Relaxed structures from a DFT study of these cases:
- HfCl4 adsorbed on a full inhibitor layer of butanal (bound by butanal → C4H7O* + ½ H2; 5.9 per nm²) on bare Mo(110)
- the reaction HfCl4 → HfCl3* + Cl* at a full inhibitor layer of butanal (bound by butanal → C4H7O* + ½ H2; 5.9 per nm²) on bare Mo(110)
- the reaction [C4H7O]* + HfCl4 → Cl* + [C4H7O]HfCl3* at a full inhibitor layer of butanal (bound by butanal → C4H7O* + ½ H2; 5.9 per nm²) on bare Mo(110)
- HfCl4 adsorbed on a full inhibitor layer of butanal (bound by butanal → C4H7O* + ½ H2; 5.9 per nm²), less one molecule per cell, on bare Mo(110)
- the reaction [C4H7O]* + HfCl4 → Cl* + [C4H7O]HfCl3* at a full inhibitor layer of butanal (bound by butanal → C4H7O* + ½ H2; 5.9 per nm²), less one molecule per cell, on bare Mo(110)

They can include metastable forms and reference structures, such as a clean host or a free molecule. Learned potentials proposed many of the starting structures, and made any amorphous part.

A slab (C36Cl4H63HfMo88O9), relaxed in r2SCAN+rVV10 with the first 44 atoms held:
201
Lattice="12.9631 0 0 -6.1003 11.8623 0 0 0 32.5" pbc="T T F"
Mo 6.482 0 6
Mo 9.15 0.539 6
Mo 11.819 1.078 6
Mo 1.525 1.618 6
Mo 4.194 2.157 6
Mo 6.863 2.696 6
Mo 9.532 3.235 6
Mo -0.762 3.774 6
Mo 1.906 4.314 6
Mo 4.575 4.853 6
Mo 7.244 5.392 6
Mo -3.05 5.931 6
Mo -0.381 6.47 6
Mo 2.288 7.01 6
Mo 4.957 7.549 6
Mo 7.625 8.088 6
Mo -2.669 8.627 6
Mo 0 9.166 6
Mo 2.669 9.706 6
Mo 5.338 10.245 6
Mo -4.957 10.784 6
Mo -2.288 11.323 6
Mo 0 0 8.223
Mo 2.669 0.539 8.223
Mo 5.338 1.078 8.223
Mo 8.007 1.618 8.223
Mo 10.676 2.157 8.223
Mo 0.381 2.696 8.223
Mo 3.05 3.235 8.223
Mo 5.719 3.774 8.223
Mo 8.388 4.314 8.223
Mo -1.906 4.853 8.223
Mo 0.763 5.392 8.223
Mo 3.431 5.931 8.223
Mo 6.1 6.47 8.223
Mo 8.769 7.01 8.223
Mo -1.525 7.549 8.223
Mo 1.144 8.088 8.223
Mo 3.813 8.627 8.223
Mo 6.482 9.166 8.223
Mo -3.813 9.706 8.223
Mo -1.144 10.245 8.223
Mo 1.525 10.784 8.223
Mo 4.194 11.323 8.223
Mo 4.189 2.162 10.44
Mo 9.554 3.259 10.414
Mo 7.212 5.391 10.433
Mo 2.264 7.005 10.431
Mo -0.012 9.167 10.409
Mo 5.332 10.249 10.41
Mo -4.954 10.783 10.404
Mo 0.38 11.847 10.449
Mo 9.13 0.525 10.488
Mo 11.831 1.096 10.469
Mo 1.547 1.619 10.476
Mo 6.874 2.695 10.501
Mo -0.735 3.786 10.475
Mo 1.894 4.294 10.483
Mo 4.569 4.822 10.484
Mo 9.896 5.903 10.497
Mo -0.402 6.46 10.463
Mo 4.941 7.528 10.486
Mo 7.624 8.087 10.451
Mo -2.662 8.623 10.455
Mo 2.689 9.694 10.48
Mo -2.299 11.316 10.451
Mo 2.705 0.486 12.535
Mo 10.692 2.244 12.518
Mo -0.032 0.061 12.588
Mo 5.315 1.038 12.645
Mo 8.038 1.692 12.579
Mo 5.691 3.776 12.647
Mo 3.293 5.874 12.636
Mo 8.687 6.978 12.555
Mo 1.066 7.994 12.558
Mo 3.77 8.717 12.63
Mo 6.498 9.127 12.589
Mo -1.157 10.16 12.614
Mo 3.076 3.149 12.726
Mo -2.017 4.858 12.651
Mo 0.804 5.28 12.66
Mo 6.147 6.568 12.66
Mo -1.396 7.552 12.652
Mo -3.821 9.664 12.651
Mo 1.489 10.694 12.662
Mo 4.245 11.329 12.694
Mo 0.386 2.654 12.776
Mo 8.298 4.275 12.77
O 7.128 0.421 14.003
O 2.624 7.483 14.004
O 10.42 0.904 14.204
O -3.908 8.321 14.229
O 3.05 10.305 14.212
O -1.908 6.34 14.287
O 0.508 4.174 14.408
C 11.611 0.262 14.493
Cl 4.88 5.48 14.478
C 7.868 8.962 14.53
H -0.534 10.493 14.516
C -0.154 1.106 14.586
C 6.689 8.101 14.61
C -1.101 11.493 14.59
C 5.944 0.695 14.679
C 8.68 3.059 14.708
H 8.281 2.042 14.813
H -0.498 2.131 14.808
O 3.329 2.912 14.806
H 7.033 7.073 14.834
C 7.628 4.018 14.922
H 10.856 3.126 15.048
H -4.633 11.698 15.142
H 0.574 8.368 15.207
H 7.979 5.002 15.26
H 5.378 9.593 15.283
H -4.983 9.726 15.301
H 5.404 11.391 15.282
C 2.399 7.411 15.37
H -2.878 10.653 15.443
H 6.016 1.439 15.462
H 4.741 7.995 15.488
C 0.893 0.65 15.589
C 9.91 3.198 15.595
C -2.083 6.525 15.618
C 5.648 8.586 15.591
C 3.064 10.577 15.563
H 3.417 0.518 15.692
H 1.602 1.469 15.723
O 6.537 3.605 15.699
C 0.263 4.616 15.662
H 0.241 5.7 15.725
H -1.933 8.609 15.711
C -2.147 11.432 15.676
H 3.185 6.924 15.934
C 1.294 7.918 15.897
H 1.02 10.81 15.919
C 3.262 3.442 15.97
H 9.884 4.199 16.017
H 4.049 10.561 16.004
H 2.781 4.423 16.057
H -2.217 5.605 16.172
H 9.629 1.198 16.347
C -2.075 7.688 16.271
C 2.017 10.831 16.337
C 9.873 2.185 16.732
H 0.137 2.802 16.722
C 0.089 3.883 16.769
H 6.565 11.187 16.845
C 0.366 0.18 16.943
H 4.14 1.844 17.024
C 6.104 8.587 17.042
C -1.534 11.158 17.05
C 3.783 2.868 17.127
H -1.031 10.19 17.061
H 10.836 2.128 17.239
H 6.898 9.308 17.217
H 5.304 0.052 17.324
H 6.477 7.607 17.327
C 0.936 7.959 17.336
H -0.199 0.957 17.463
H 9.127 2.465 17.479
Hf 5.98 3.915 17.519
H 0.039 7.355 17.467
H 8.476 7.816 17.645
H 0.61 8.978 17.564
H -3.751 9.415 17.559
H -4.909 11.738 17.591
C -2.348 7.772 17.74
H 5.276 8.827 17.711
H -2.301 11.142 17.826
C 2.116 11.221 17.779
H 7.891 0.401 17.857
H 4.249 11.647 17.941
Cl 8.02 5.063 18.041
H -0.239 5.599 17.967
Cl 4.771 5.878 18.019
C -3.686 8.433 18.035
C -0.121 4.523 18.11
H 2.215 6.456 18.206
H -2.344 6.765 18.171
H 2.93 8.06 18.178
H -1.559 8.334 18.25
C 1.994 7.517 18.32
H 2.671 4.16 18.408
H 10.71 4.158 18.421
H 1.369 10.665 18.358
H 1.496 1.952 18.482
C 3.236 3.233 18.497
H 3.79 10.038 18.5
C 3.471 11.079 18.454
H 0.778 4.402 18.723
C -1.3 3.996 18.924
Cl 6.4 2.125 19.017
C 2.375 2.13 19.099
H -1.203 2.925 19.121
H -3.845 8.563 19.109
H 2.935 1.195 19.176
H 4.026 3.452 19.229
H 1.657 7.678 19.346
H 3.416 11.455 19.477
H -1.342 4.504 19.89
H 2.041 2.404 20.102

A slab (C36Cl4H63HfMo88O9), relaxed in r2SCAN+rVV10 with the first 44 atoms held:
201
Lattice="12.9631 0 0 -6.1003 11.8623 0 0 0 32.5" pbc="T T F"
Mo 6.482 0 6
Mo 9.15 0.539 6
Mo 11.819 1.078 6
Mo 1.525 1.618 6
Mo 4.194 2.157 6
Mo 6.863 2.696 6
Mo 9.532 3.235 6
Mo -0.762 3.774 6
Mo 1.906 4.314 6
Mo 4.575 4.853 6
Mo 7.244 5.392 6
Mo -3.05 5.931 6
Mo -0.381 6.47 6
Mo 2.288 7.01 6
Mo 4.957 7.549 6
Mo 7.625 8.088 6
Mo -2.669 8.627 6
Mo 0 9.166 6
Mo 2.669 9.706 6
Mo 5.338 10.245 6
Mo -4.957 10.784 6
Mo -2.288 11.323 6
Mo 0 0 8.223
Mo 2.669 0.539 8.223
Mo 5.338 1.078 8.223
Mo 8.007 1.618 8.223
Mo 10.676 2.157 8.223
Mo 0.381 2.696 8.223
Mo 3.05 3.235 8.223
Mo 5.719 3.774 8.223
Mo 8.388 4.314 8.223
Mo -1.906 4.853 8.223
Mo 0.763 5.392 8.223
Mo 3.431 5.931 8.223
Mo 6.1 6.47 8.223
Mo 8.769 7.01 8.223
Mo -1.525 7.549 8.223
Mo 1.144 8.088 8.223
Mo 3.813 8.627 8.223
Mo 6.482 9.166 8.223
Mo -3.813 9.706 8.223
Mo -1.144 10.245 8.223
Mo 1.525 10.784 8.223
Mo 4.194 11.323 8.223
Mo 4.18 2.17 10.429
Mo 9.542 3.241 10.428
Mo 2.263 7.009 10.433
Mo 4.955 7.516 10.443
Mo -0.004 9.182 10.41
Mo 2.683 9.698 10.442
Mo 5.334 10.248 10.399
Mo -4.953 10.779 10.406
Mo -2.302 11.321 10.437
Mo 9.124 0.529 10.491
Mo 11.827 1.089 10.467
Mo 1.538 1.626 10.477
Mo 6.872 2.7 10.495
Mo -0.736 3.78 10.465
Mo 1.898 4.317 10.528
Mo 4.579 4.836 10.48
Mo 7.228 5.411 10.472
Mo 9.901 5.894 10.477
Mo -0.385 6.471 10.464
Mo 7.621 8.078 10.451
Mo -2.676 8.607 10.471
Mo 0.373 11.857 10.462
Mo 3.778 8.713 12.541
Mo 6.484 9.126 12.531
Mo -0.024 0.062 12.601
Mo 2.683 0.478 12.558
Mo 5.295 1.041 12.572
Mo 8.02 1.619 12.62
Mo 10.704 2.235 12.555
Mo 5.677 3.776 12.642
Mo -1.988 4.873 12.574
Mo -1.44 7.583 12.599
Mo 1.102 7.992 12.603
Mo -3.785 9.688 12.612
Mo -1.145 10.166 12.623
Mo 3.106 3.121 12.695
Mo 0.793 5.297 12.732
Mo 3.406 6.016 12.655
Mo 6.118 6.554 12.687
Mo 8.787 6.974 12.713
Mo 1.54 10.66 12.663
Mo 4.28 11.35 12.709
Mo 0.348 2.667 12.77
Mo 8.267 4.237 12.763
O -2.437 6.494 14.137
O 1.86 6.599 14.122
O 3.143 10.168 14.13
O 7.427 0.291 14.163
O 10.443 0.873 14.258
O -4.109 8.528 14.28
H -0.366 10.489 14.437
C 11.624 0.203 14.534
O 0.723 4.023 14.452
Cl 4.882 5.433 14.522
C 7.614 9.06 14.543
C -0.936 11.497 14.513
C 6.165 0.651 14.6
C -0.126 1.041 14.621
C 6.526 8.113 14.615
C 8.777 3.063 14.689
H 8.409 2.042 14.84
O 3.504 2.79 14.781
H 6.955 7.106 14.809
H -0.448 2.061 14.884
H 10.955 3.025 14.945
C 7.718 4.013 14.925
H 5.022 9.456 15.224
H -4.619 11.588 15.181
H 8.054 4.997 15.267
H 7.631 9.882 15.253
H 5.385 11.3 15.297
H 6.164 1.416 15.37
H 4.573 7.791 15.446
H -2.696 10.629 15.37
C 10.047 3.275 15.494
H -0.642 5.167 15.5
C -2.587 6.695 15.49
C 1.854 6.704 15.501
H 0.3 8.039 15.457
C 2.891 10.076 15.488
C 0.948 0.585 15.596
C 0.071 4.349 15.602
C 5.403 8.494 15.552
H -1.718 8.581 15.627
C -1.962 11.401 15.62
H 3.591 0.478 15.693
H 1.694 1.38 15.65
O 6.633 3.589 15.698
H 10.139 4.335 15.693
H 2.699 9.055 15.793
H 9.158 0.225 16.024
C 3.393 3.242 15.971
H 9.802 5.924 15.991
H 2.616 6.111 15.995
H 2.781 4.138 16.119
C 0.982 7.496 16.11
C -2.189 7.765 16.167
C 2.87 11.08 16.361
H 10.682 1.645 16.791
C 10.017 2.508 16.818
C 0.294 3.797 16.799
H -0.703 10.143 16.848
H 4.481 1.719 16.935
H 1.022 2.998 16.887
C -1.283 11.063 16.945
C 0.436 0.245 16.992
H 9.01 2.148 17.039
C 5.794 8.612 17.02
H 6.473 11.399 16.959
C 4.002 2.682 17.092
H 6.495 9.429 17.182
H -0.583 11.844 17.249
H 8.307 8.079 17.34
H -3.842 9.637 17.253
H 6.254 7.698 17.387
H 0.072 1.133 17.508
Hf 6.102 3.838 17.527
C 0.809 7.682 17.578
C -2.535 7.94 17.614
H 4.908 8.804 17.631
H -4.878 11.652 17.599
H 10.303 3.142 17.653
H -2.01 10.927 17.748
C -3.859 8.677 17.774
H 0.623 8.744 17.773
C 2.589 10.846 17.813
H -1.297 4.769 17.853
H -0.118 7.179 17.866
Cl 8.078 5.108 18.048
Cl 4.776 5.735 18.026
H 2.501 9.773 17.991
C -0.329 4.303 18.07
H -2.615 6.961 18.097
H -1.746 8.487 18.131
H 1.618 11.288 18.069
H 2.883 7.685 18.211
H 2.111 6.122 18.336
C 3.493 2.925 18.506
H 2.687 3.664 18.476
H 0.297 5.106 18.473
C 1.941 7.192 18.456
H 4.64 11.06 18.515
H 9.76 0.657 18.705
H 2.249 1.156 18.655
H -4.097 8.857 18.825
C 3.642 11.431 18.757
Cl 6.725 1.978 18.873
H -1.101 2.419 18.875
C 3.057 1.64 19.199
C -0.464 3.253 19.169
H 4.243 3.387 19.17
H 3.894 0.944 19.265
H 0.515 2.844 19.43
H 1.724 7.381 19.509
H 3.419 11.154 19.789
H -0.889 3.695 20.072
H 2.714 1.847 20.215

A slab (C36H63Mo88O9), relaxed in r2SCAN+rVV10 with the first 44 atoms held:
196
Lattice="12.9631 0 0 -6.1003 11.8623 0 0 0 27.5" pbc="T T F"
Mo 6.482 0 6
Mo 9.15 0.539 6
Mo 11.819 1.078 6
Mo 1.525 1.618 6
Mo 4.194 2.157 6
Mo 6.863 2.696 6
Mo 9.532 3.235 6
Mo -0.762 3.774 6
Mo 1.906 4.314 6
Mo 4.575 4.853 6
Mo 7.244 5.392 6
Mo -3.05 5.931 6
Mo -0.381 6.47 6
Mo 2.288 7.01 6
Mo 4.957 7.549 6
Mo 7.625 8.088 6
Mo -2.669 8.627 6
Mo 0 9.166 6
Mo 2.669 9.706 6
Mo 5.338 10.245 6
Mo -4.957 10.784 6
Mo -2.288 11.323 6
Mo 0 0 8.223
Mo 2.669 0.539 8.223
Mo 5.338 1.078 8.223
Mo 8.007 1.618 8.223
Mo 10.676 2.157 8.223
Mo 0.381 2.696 8.223
Mo 3.05 3.235 8.223
Mo 5.719 3.774 8.223
Mo 8.388 4.314 8.223
Mo -1.906 4.853 8.223
Mo 0.763 5.392 8.223
Mo 3.431 5.931 8.223
Mo 6.1 6.47 8.223
Mo 8.769 7.01 8.223
Mo -1.525 7.549 8.223
Mo 1.144 8.088 8.223
Mo 3.813 8.627 8.223
Mo 6.482 9.166 8.223
Mo -3.813 9.706 8.223
Mo -1.144 10.245 8.223
Mo 1.525 10.784 8.223
Mo 4.194 11.323 8.223
Mo 4.202 2.187 10.426
Mo 9.542 3.232 10.426
Mo 4.559 4.834 10.441
Mo 4.961 7.526 10.414
Mo -0.003 9.182 10.429
Mo 5.331 10.25 10.41
Mo -4.952 10.766 10.423
Mo -2.299 11.322 10.432
Mo 9.128 0.528 10.494
Mo 11.832 1.083 10.467
Mo 1.542 1.629 10.487
Mo 6.873 2.695 10.473
Mo -0.742 3.783 10.461
Mo 1.882 4.307 10.518
Mo 7.222 5.381 10.466
Mo 9.907 5.9 10.464
Mo -0.382 6.48 10.467
Mo 2.278 7.002 10.465
Mo 7.617 8.077 10.453
Mo -2.683 8.608 10.474
Mo 2.69 9.697 10.458
Mo 0.381 11.851 10.461
Mo 5.302 1.025 12.542
Mo 6.424 9.153 12.544
Mo -0.023 0.063 12.634
Mo 2.664 0.501 12.553
Mo 8.009 1.606 12.629
Mo 10.715 2.249 12.559
Mo -2 4.881 12.58
Mo 3.432 6.03 12.579
Mo 6.021 6.485 12.593
Mo -1.461 7.588 12.622
Mo 1.086 8.008 12.624
Mo 3.8 8.711 12.591
Mo -3.781 9.716 12.598
Mo -1.181 10.175 12.63
Mo 5.704 3.792 12.742
Mo 8.343 4.235 12.692
Mo 0.766 5.317 12.721
Mo 8.788 6.971 12.687
Mo 1.546 10.66 12.684
Mo 4.28 11.378 12.731
Mo 0.321 2.686 12.782
Mo 3.142 3.194 12.77
O 1.91 6.567 14.106
O 7.456 0.277 14.198
O -2.503 6.557 14.174
O 8.556 8.526 14.205
O 3.185 10.164 14.165
O 10.41 0.944 14.272
O 0.573 4.074 14.456
H 6.768 6.875 14.474
C 6.264 7.894 14.534
H -0.456 10.528 14.502
C -0.949 11.566 14.521
C 11.574 0.231 14.553
C 6.189 0.684 14.568
C 7.289 8.891 14.609
C -0.163 1.043 14.651
O 3.273 3.064 14.702
O 5.915 3.834 14.721
C 8.272 3.211 14.806
C 7.223 4.176 14.766
H -0.49 2.067 14.9
H 7.9 2.189 14.855
H 4.19 7.761 15.145
H 7.422 5.139 15.241
H 6.164 1.488 15.302
H 5.313 11.319 15.306
H -4.705 11.55 15.258
H -0.916 5.161 15.391
H 0.177 7.876 15.411
H 7.263 9.663 15.374
H -2.789 10.92 15.403
C -0.187 4.364 15.541
C 1.845 6.671 15.478
C -2.759 6.768 15.5
C 2.891 10.097 15.507
C 0.884 0.572 15.648
H 3.664 0.767 15.636
C 5.181 7.907 15.593
C -1.989 11.633 15.619
H 1.647 1.352 15.708
H 9.941 4.269 15.711
H -1.916 8.666 15.698
H 10.062 2.548 15.782
H 2.573 9.105 15.809
C 9.349 3.37 15.862
H 9.325 0.235 16.046
C 3.17 3.458 15.961
H 9.618 5.976 15.956
H 2.629 6.125 15.99
C 0.897 7.388 16.069
H 5.161 8.892 16.073
H 2.315 4.097 16.17
H 5.297 5.816 16.163
C -2.428 7.849 16.202
C 2.938 11.107 16.376
C 5.406 6.803 16.625
H 4.87 2.492 16.723
C -0.036 3.805 16.747
H 0.714 3.032 16.883
C 0.342 0.264 17.045
C 4.002 3.103 16.952
H -0.903 10.336 16.985
C -1.372 11.325 16.984
H 6.409 6.869 17.056
H 6.661 11.179 17.072
H 5.504 0.19 17.231
C 8.695 3.37 17.247
H -3.883 9.905 17.245
H 7.971 4.183 17.342
H 8.018 8.506 17.293
H -0.344 1.043 17.375
H 8.147 2.434 17.406
H 4.687 6.87 17.444
C 0.699 7.559 17.535
C -2.856 8.027 17.624
H -1.658 4.827 17.688
H 0.503 8.619 17.74
H 1.155 0.194 17.773
H -0.23 7.046 17.81
C -4.065 8.957 17.754
C 2.614 10.915 17.822
H -2.122 11.35 17.777
H 9.424 3.471 18.05
C -0.767 4.257 17.973
H 2.234 9.904 17.987
H -3.098 7.051 18.059
H 1.807 11.603 18.108
H 2.038 6.007 18.238
H 2.762 7.613 18.199
H -2.03 8.437 18.215
H 11.204 2.375 18.424
C 3.809 3.533 18.367
H 2.884 4.112 18.447
C 1.839 7.066 18.41
H -0.131 4.955 18.533
H 4.618 10.448 18.514
H 10.329 0.303 18.563
H 4.623 4.205 18.672
C 3.822 11.165 18.726
H -4.293 9.172 18.801
C -1.129 3.115 18.918
H 2.921 1.693 19.1
H 4.673 1.761 19.28
C 3.758 2.354 19.34
H -0.227 2.602 19.261
H 1.605 7.196 19.468
H -1.661 3.481 19.798
H 3.554 11.078 19.781
H 3.643 2.693 20.372

A slab (C32Cl4H56HfMo88O8), relaxed in r2SCAN+rVV10 with the first 44 atoms held:
189
Lattice="12.9631 0 0 -6.1003 11.8623 0 0 0 30" pbc="T T F"
Mo 6.482 0 6
Mo 9.15 0.539 6
Mo 11.819 1.078 6
Mo 1.525 1.618 6
Mo 4.194 2.157 6
Mo 6.863 2.696 6
Mo 9.532 3.235 6
Mo -0.762 3.774 6
Mo 1.906 4.314 6
Mo 4.575 4.853 6
Mo 7.244 5.392 6
Mo -3.05 5.931 6
Mo -0.381 6.47 6
Mo 2.288 7.01 6
Mo 4.957 7.549 6
Mo 7.625 8.088 6
Mo -2.669 8.627 6
Mo 0 9.166 6
Mo 2.669 9.706 6
Mo 5.338 10.245 6
Mo -4.957 10.784 6
Mo -2.288 11.323 6
Mo 0 0 8.223
Mo 2.669 0.539 8.223
Mo 5.338 1.078 8.223
Mo 8.007 1.618 8.223
Mo 10.676 2.157 8.223
Mo 0.381 2.696 8.223
Mo 3.05 3.235 8.223
Mo 5.719 3.774 8.223
Mo 8.388 4.314 8.223
Mo -1.906 4.853 8.223
Mo 0.763 5.392 8.223
Mo 3.431 5.931 8.223
Mo 6.1 6.47 8.223
Mo 8.769 7.01 8.223
Mo -1.525 7.549 8.223
Mo 1.144 8.088 8.223
Mo 3.813 8.627 8.223
Mo 6.482 9.166 8.223
Mo -3.813 9.706 8.223
Mo -1.144 10.245 8.223
Mo 1.525 10.784 8.223
Mo 4.194 11.323 8.223
Mo 1.518 1.587 10.437
Mo 4.177 2.169 10.428
Mo 9.54 3.226 10.38
Mo 9.896 5.912 10.416
Mo 2.293 7.03 10.435
Mo -2.648 8.615 10.443
Mo 0.005 9.189 10.406
Mo -4.96 10.765 10.419
Mo 6.472 0.002 10.46
Mo 9.128 0.522 10.492
Mo 11.819 1.064 10.465
Mo 6.865 2.691 10.509
Mo -0.752 3.768 10.466
Mo 1.899 4.309 10.473
Mo 4.599 4.855 10.491
Mo 7.249 5.39 10.494
Mo -0.375 6.462 10.474
Mo 4.968 7.559 10.491
Mo 7.643 8.098 10.457
Mo 2.678 9.727 10.47
Mo 5.326 10.236 10.46
Mo -2.304 11.321 10.454
Mo 10.632 2.154 12.524
Mo -1.504 7.536 12.508
Mo -0.031 0.081 12.626
Mo 2.662 0.53 12.551
Mo 7.958 1.764 12.622
Mo 2.962 3.148 12.575
Mo -1.917 4.764 12.617
Mo 3.422 5.941 12.6
Mo 8.811 6.994 12.628
Mo 1.153 8.038 12.616
Mo -1.155 10.199 12.585
Mo 5.263 1.085 12.696
Mo 5.571 3.818 12.706
Mo 8.524 4.317 12.683
Mo 0.773 5.445 12.68
Mo 6.266 6.543 12.696
Mo 3.791 8.566 12.688
Mo 6.546 9.115 12.651
Mo -3.822 9.64 12.695
Mo 1.523 10.733 12.675
Mo 0.412 2.674 12.761
Mo 4.241 11.363 12.762
O 7.033 0.479 14.033
O 3.852 4.342 14.045
O -0.371 4.35 14.125
O 10.439 0.971 14.299
O 6.272 5.12 14.273
O 3.674 7.206 14.315
O 2.992 10.561 14.302
O -3.848 8.312 14.355
C 11.632 0.311 14.548
H -0.61 10.488 14.472
C -0.136 1.171 14.632
C 7.588 4.782 14.615
C 1.237 6.973 14.621
C 2.442 7.79 14.57
C 7.946 9.006 14.624
C -1.189 11.492 14.553
C 5.855 0.687 14.738
H -0.537 2.196 14.743
H 6.797 2.878 14.668
C 7.798 3.335 14.684
C 6.686 8.261 14.738
H 1.502 5.909 14.805
H 6.917 7.201 14.908
H -3.279 11.262 15.001
H 2.514 8.595 15.296
H 5.454 11.407 15.319
C 3.828 4.391 15.415
H -2.429 5.011 15.428
H 8.019 5.428 15.382
H 0.099 8.573 15.445
H -4.865 9.801 15.357
C -0.461 4.4 15.494
H -0.754 7.053 15.468
H 4.76 9.018 15.452
C -2.328 11.386 15.54
H 5.926 1.324 15.617
H 3.512 2.371 15.594
C 0.229 7.505 15.633
C 2.922 10.857 15.622
H 8.656 1.677 15.732
C 0.749 0.881 15.835
H 1.665 1.468 15.75
C 8.592 2.761 15.846
H 9.625 3.113 15.832
H 3.986 5.388 15.805
C 5.744 8.755 15.841
H -5.05 11.693 15.819
H 0.903 10.423 15.911
H 0.463 4.137 16.006
H -2.143 9.267 15.977
H 3.688 0.457 16.106
C 3.635 3.3 16.146
C -1.6 4.741 16.089
H 3.856 11.181 16.063
H 6.159 9.676 16.272
C 1.83 10.737 16.379
H 5.155 6.801 16.516
C -2.165 10.219 16.511
C 5.579 7.712 16.938
C 0.69 7.293 17.073
H -1.246 10.319 17.096
C 0.061 1.171 17.17
H -0.267 2.212 17.231
H 6.881 2.745 17.189
C 7.922 3.087 17.183
H 1.659 7.771 17.241
H -3.015 10.185 17.2
H 12.138 0.543 17.303
H 0.8 6.229 17.295
H 7.904 4.162 17.379
H 9.339 6.062 17.374
H 6.544 7.452 17.383
C 3.601 3.248 17.636
C -1.849 4.829 17.557
H -2.149 6.985 17.627
H 4.918 8.061 17.737
H -0.018 7.717 17.788
C 1.776 11.047 17.842
H 10.56 3.94 17.885
C -2.671 6.069 17.91
H 9.617 0.475 17.997
H 0.734 0.974 18.009
H 4.341 2.51 17.973
H 8.435 2.6 18.016
H 2.635 2.834 17.955
H 3.123 5.328 18.047
H 1.046 11.852 18.005
H -0.903 4.821 18.108
H 4.847 4.962 18.091
C 3.857 4.573 18.338
H 1.362 10.18 18.376
H 3.845 10.643 18.37
C 3.105 11.443 18.471
H -2.885 6.111 18.979
Cl 7.909 9.398 19.037
H 3.803 4.452 19.42
H 2.982 11.654 19.534
Cl 3.346 0.455 19.724
Cl -1.43 8.819 20.1
Hf -3.292 10.158 20.313
Cl -3.942 10.147 22.518
